Relaxed structures from a DFT study of NH adsorbed on Al-terminated γ-TiAl(110)

They can include metastable forms and reference structures, such as a clean host or a free molecule. Learned potentials proposed many of the starting structures, and made any amorphous part.

A slab (Al48HNTi36), relaxed in rev-vdW-DF2 with the first 48 atoms held:
86
Lattice="12.1905 0 0 -4.0635 11.2331 0 0 0 22.5" pbc="T T F"
Al 0 1.404 6
Al 4.064 1.404 6
Al 8.127 1.404 6
Al 0 4.212 6
Al 4.064 4.212 6
Al 8.127 4.212 6
Al 0 7.021 6
Al 4.064 7.021 6
Al 8.127 7.021 6
Al 0 9.829 6
Al 4.064 9.829 6
Al 8.127 9.829 6
Ti 2.032 0 7.404
Ti 6.095 0 7.404
Ti 10.159 0 7.404
Ti 2.032 2.808 7.404
Ti 6.095 2.808 7.404
Ti 10.159 2.808 7.404
Ti -2.032 5.617 7.404
Ti 2.032 5.617 7.404
Ti 6.095 5.617 7.404
Ti -2.032 8.425 7.404
Ti 2.032 8.425 7.404
Ti 6.095 8.425 7.404
Al 0 1.404 8.808
Al 4.064 1.404 8.808
Al 8.127 1.404 8.808
Al 0 4.212 8.808
Al 4.064 4.212 8.808
Al 8.127 4.212 8.808
Al 0 7.021 8.808
Al 4.064 7.021 8.808
Al 8.127 7.021 8.808
Al 0 9.829 8.808
Al 4.064 9.829 8.808
Al 8.127 9.829 8.808
Ti 2.032 0 10.212
Ti 6.095 0 10.212
Ti 10.159 0 10.212
Ti 2.032 2.808 10.212
Ti 6.095 2.808 10.212
Ti 10.159 2.808 10.212
Ti -2.032 5.617 10.212
Ti 2.032 5.617 10.212
Ti 6.095 5.617 10.212
Ti -2.032 8.425 10.212
Ti 2.032 8.425 10.212
Ti 6.095 8.425 10.212
Al -0.008 1.402 11.629
Al 8.135 1.407 11.628
Al -0.003 4.215 11.629
Al 4.062 4.192 11.64
Al 8.13 4.224 11.632
Al 0.004 7.021 11.627
Al 4.06 7.021 11.627
Al 8.127 7.021 11.639
Al 0.002 9.849 11.64
Al 4.066 9.826 11.629
Al 8.124 9.818 11.632
Al 4.064 1.404 11.654
Ti 2.047 5.602 13.027
Ti 6.061 5.61 13.042
Ti -1.997 8.431 13.043
Ti 2.017 8.438 13.027
Ti 6.147 0.007 13.075
Ti 1.981 2.801 13.075
Ti 6.146 2.812 13.077
Ti 10.157 2.832 13.055
Ti -2.014 5.615 13.054
Ti 6.077 8.426 13.054
Ti -2.082 11.23 13.077
Ti 6.094 11.21 13.055
Al 0.018 1.399 14.419
Al 4.064 1.404 14.35
Al 8.108 1.409 14.419
Al 4.056 4.187 14.356
Al 0.032 4.251 14.361
Al 8.102 4.265 14.358
Al 0.018 7.029 14.363
Al 4.045 7.012 14.363
Al 8.127 7.021 14.354
Al 4.032 9.789 14.361
Al 8.151 9.777 14.357
Al 0.008 9.854 14.356
N 10.157 1.404 14.621
H 10.158 1.404 15.649

A slab (Al48HNTi36), relaxed in rev-vdW-DF2 with the first 48 atoms held:
86
Lattice="12.1905 0 0 -4.0635 11.2331 0 0 0 22.5" pbc="T T F"
Al 0 1.404 6
Al 4.064 1.404 6
Al 8.127 1.404 6
Al 0 4.212 6
Al 4.064 4.212 6
Al 8.127 4.212 6
Al 0 7.021 6
Al 4.064 7.021 6
Al 8.127 7.021 6
Al 0 9.829 6
Al 4.064 9.829 6
Al 8.127 9.829 6
Ti 2.032 0 7.404
Ti 6.095 0 7.404
Ti 10.159 0 7.404
Ti 2.032 2.808 7.404
Ti 6.095 2.808 7.404
Ti 10.159 2.808 7.404
Ti -2.032 5.617 7.404
Ti 2.032 5.617 7.404
Ti 6.095 5.617 7.404
Ti -2.032 8.425 7.404
Ti 2.032 8.425 7.404
Ti 6.095 8.425 7.404
Al 0 1.404 8.808
Al 4.064 1.404 8.808
Al 8.127 1.404 8.808
Al 0 4.212 8.808
Al 4.064 4.212 8.808
Al 8.127 4.212 8.808
Al 0 7.021 8.808
Al 4.064 7.021 8.808
Al 8.127 7.021 8.808
Al 0 9.829 8.808
Al 4.064 9.829 8.808
Al 8.127 9.829 8.808
Ti 2.032 0 10.212
Ti 6.095 0 10.212
Ti 10.159 0 10.212
Ti 2.032 2.808 10.212
Ti 6.095 2.808 10.212
Ti 10.159 2.808 10.212
Ti -2.032 5.617 10.212
Ti 2.032 5.617 10.212
Ti 6.095 5.617 10.212
Ti -2.032 8.425 10.212
Ti 2.032 8.425 10.212
Ti 6.095 8.425 10.212
Al 0.006 1.4 11.627
Al 4.063 1.417 11.63
Al 8.13 1.393 11.631
Al -0.001 4.207 11.624
Al 4.066 4.219 11.638
Al 8.136 4.213 11.625
Al -0.009 7.003 11.608
Al -0.009 9.848 11.609
Al 4.071 7.035 11.675
Al 8.124 7.044 11.652
Al 4.069 9.813 11.675
Al 8.123 9.807 11.651
Ti 2.039 0.005 13.029
Ti 6.078 0.005 13.045
Ti 2.018 2.812 13.044
Ti 6.12 2.812 13.032
Ti 10.165 2.8 13.03
Ti -2.026 5.619 13.027
Ti 2.013 5.613 13.045
Ti 6.143 5.614 13.011
Ti -1.963 8.427 13.035
Ti 1.912 8.425 12.959
Ti 6.141 11.23 13.015
Ti 6.018 8.425 13.296
Al 0.01 1.4 14.364
Al 4.065 1.42 14.354
Al 8.16 1.422 14.36
Al -0.01 4.207 14.356
Al 4.098 4.186 14.354
Al 8.147 4.217 14.363
Al 0.002 7.008 14.366
Al 8.191 7.022 14.367
Al 0.001 9.846 14.369
Al 8.191 9.829 14.367
Al 3.897 6.886 14.459
Al 3.882 9.959 14.465
N 4.774 8.427 15.07
H 5.341 8.429 15.923
